Relaxed structures: P-3m1 Hf2N2S(0001) on R3m InSe(0001)

4 cells of Hf2N2S(0001) on 3 of InSe(0001), with [2-1-10] along [10-10]; the film is strained by −2.5% and −2.5% in the plane and +1.8% along its normal. The learned potential PET-MAD placed the film on the substrate, for up to three pairs of terminations. DFT then relaxed up to 6 Å on each side of the interface, with the rest of the substrate held and the rest of the film rigid, and the same atoms of each slab alone.

The interface (32 Hf, 18 In, 32 N, 16 S and 18 Se atoms), relaxed in r2SCAN+rVV10:
116
Lattice="0 6.9663 0 -6.033 -3.4832 0 0 0 64" pbc="T T F"
Se -6.028 -3.477 7.105
Se -4.017 0.006 7.105
Se -2.006 3.489 7.105
In -6.028 -1.155 8.378
In -2.006 -1.155 8.378
In -4.017 2.328 8.378
In -2.011 -1.161 11.173
In -4.022 2.322 11.173
In 0 2.322 11.173
Se -4.022 0 12.444
Se 0 0 12.444
Se -2.011 3.483 12.444
Se -2.011 -1.161 15.548
Se -4.022 2.322 15.548
Se 0 2.322 15.548
In -4.022 -2.322 16.818
In -2.011 1.161 16.818
In 0 4.644 16.818
In -4.022 -2.322 19.606
In -2.011 1.161 19.606
In 0 4.644 19.606
Se -2.011 -1.161 20.876
Se -4.022 2.322 20.876
Se 0 2.322 20.876
Se -4.022 -2.322 23.98
Se -2.011 1.161 23.98
Se 0 4.644 23.98
In -4.021 0 25.233
In 0 0 25.246
In -2.012 3.483 25.253
In -4.017 -0.004 28
In -6.031 3.481 28.032
In -2.01 3.479 28.05
Se -4.031 -2.3 29.297
Se -2.024 1.138 29.297
Se -6.004 1.153 29.289
N -3.931 -0.007 32.423
N -0.902 1.746 32.441
N -3.924 3.457 32.444
N -0.93 5.222 32.447
Hf -4.928 -1.752 32.989
Hf -1.922 0.001 32.994
Hf -4.941 1.728 32.997
Hf -1.918 3.475 33.024
S -5.934 -0.01 34.898
S -2.926 1.729 34.898
S -5.94 3.476 34.897
S -2.927 5.221 34.898
Hf -3.929 -0.008 36.816
Hf -0.912 1.732 36.814
Hf -3.93 3.475 36.814
Hf -0.912 5.217 36.813
N -4.935 -1.75 37.292
N -1.918 -0.009 37.291
N -4.935 1.734 37.291
N -1.918 3.475 37.288
N -3.929 -0.009 39.021
N -0.913 1.733 39.021
N -3.929 3.474 39.021
N -0.913 5.216 39.021
Hf -4.934 -1.749 39.502
Hf -1.918 -0.008 39.502
Hf -4.934 1.734 39.502
Hf -1.918 3.476 39.502
S -5.939 -0.011 41.411
S -2.922 1.731 41.411
S -5.939 3.472 41.411
S -2.922 5.214 41.411
Hf -3.929 -0.009 43.321
Hf -0.913 1.732 43.321
Hf -3.929 3.474 43.321
Hf -0.913 5.215 43.321
N -4.935 -1.75 43.801
N -1.918 -0.009 43.801
N -4.935 1.733 43.801
N -1.918 3.474 43.801
N -3.929 -0.009 45.529
N -0.913 1.733 45.529
N -3.929 3.474 45.529
N -0.913 5.216 45.529
Hf -4.934 -1.749 46.01
Hf -1.918 -0.008 46.01
Hf -4.934 1.734 46.01
Hf -1.918 3.476 46.01
S -5.939 -0.011 47.919
S -2.922 1.731 47.919
S -5.939 3.472 47.919
S -2.922 5.214 47.919
Hf -3.929 -0.009 49.829
Hf -0.913 1.732 49.829
Hf -3.929 3.474 49.829
Hf -0.913 5.215 49.829
N -4.935 -1.75 50.31
N -1.918 -0.009 50.31
N -4.935 1.733 50.31
N -1.918 3.474 50.31
N -3.929 -0.009 52.038
N -0.913 1.733 52.038
N -3.929 3.474 52.038
N -0.913 5.216 52.038
Hf -4.936 -1.75 52.523
Hf -1.919 -0.008 52.523
Hf -4.936 1.734 52.523
Hf -1.919 3.475 52.523
S -5.934 -0.009 54.427
S -2.918 1.732 54.427
S -5.934 3.474 54.427
S -2.918 5.215 54.427
Hf -3.931 -0.009 56.335
Hf -0.915 1.733 56.335
Hf -3.931 3.474 56.335
Hf -0.915 5.216 56.335
N -4.937 -1.749 56.915
N -1.92 -0.008 56.915
N -4.937 1.734 56.915
N -1.92 3.476 56.915

The strained slab of P-3m1 Hf2N2S(0001) alone (32 Hf, 32 N and 16 S atoms), relaxed in r2SCAN+rVV10:
80
Lattice="0 6.9663 0 -6.033 -3.4832 0 0 0 38.4" pbc="T T F"
N -3.927 -0.008 6.96
N -0.911 1.734 6.96
N -3.927 3.475 6.96
N -0.911 5.217 6.96
Hf -4.933 -1.749 7.529
Hf -1.917 -0.007 7.529
Hf -4.933 1.734 7.529
Hf -1.917 3.476 7.529
S -5.938 -0.009 9.426
S -2.921 1.733 9.426
S -5.938 3.474 9.426
S -2.921 5.216 9.426
Hf -3.927 -0.008 11.343
Hf -0.91 1.734 11.343
Hf -3.927 3.475 11.343
Hf -0.91 5.217 11.343
N -4.932 -1.749 11.819
N -1.916 -0.008 11.819
N -4.932 1.734 11.819
N -1.916 3.475 11.819
N -3.927 -0.008 13.549
N -0.91 1.734 13.549
N -3.927 3.475 13.549
N -0.91 5.217 13.549
Hf -4.932 -1.748 14.03
Hf -1.915 -0.007 14.03
Hf -4.932 1.735 14.03
Hf -1.915 3.476 14.03
S -5.936 -0.01 15.939
S -2.92 1.732 15.939
S -5.936 3.473 15.939
S -2.92 5.215 15.939
Hf -3.927 -0.009 17.849
Hf -0.91 1.733 17.849
Hf -3.927 3.475 17.849
Hf -0.91 5.216 17.849
N -4.932 -1.75 18.329
N -1.916 -0.008 18.329
N -4.932 1.734 18.329
N -1.916 3.475 18.329
N -3.927 -0.008 20.057
N -0.91 1.734 20.057
N -3.927 3.475 20.057
N -0.91 5.217 20.057
Hf -4.932 -1.748 20.538
Hf -1.915 -0.007 20.538
Hf -4.932 1.735 20.538
Hf -1.915 3.476 20.538
S -5.936 -0.01 22.447
S -2.92 1.732 22.447
S -5.936 3.473 22.447
S -2.92 5.215 22.447
Hf -3.927 -0.009 24.357
Hf -0.91 1.733 24.357
Hf -3.927 3.475 24.357
Hf -0.91 5.216 24.357
N -4.932 -1.75 24.838
N -1.916 -0.008 24.838
N -4.932 1.734 24.838
N -1.916 3.475 24.838
N -3.927 -0.008 26.566
N -0.91 1.734 26.566
N -3.927 3.475 26.566
N -0.91 5.217 26.566
Hf -4.933 -1.749 27.05
Hf -1.917 -0.007 27.05
Hf -4.933 1.735 27.05
Hf -1.917 3.476 27.05
S -5.932 -0.008 28.955
S -2.915 1.733 28.955
S -5.932 3.475 28.955
S -2.915 5.216 28.955
Hf -3.929 -0.008 30.863
Hf -0.912 1.734 30.863
Hf -3.929 3.475 30.863
Hf -0.912 5.217 30.863
N -4.934 -1.748 31.443
N -1.918 -0.007 31.443
N -4.934 1.735 31.443
N -1.918 3.477 31.443
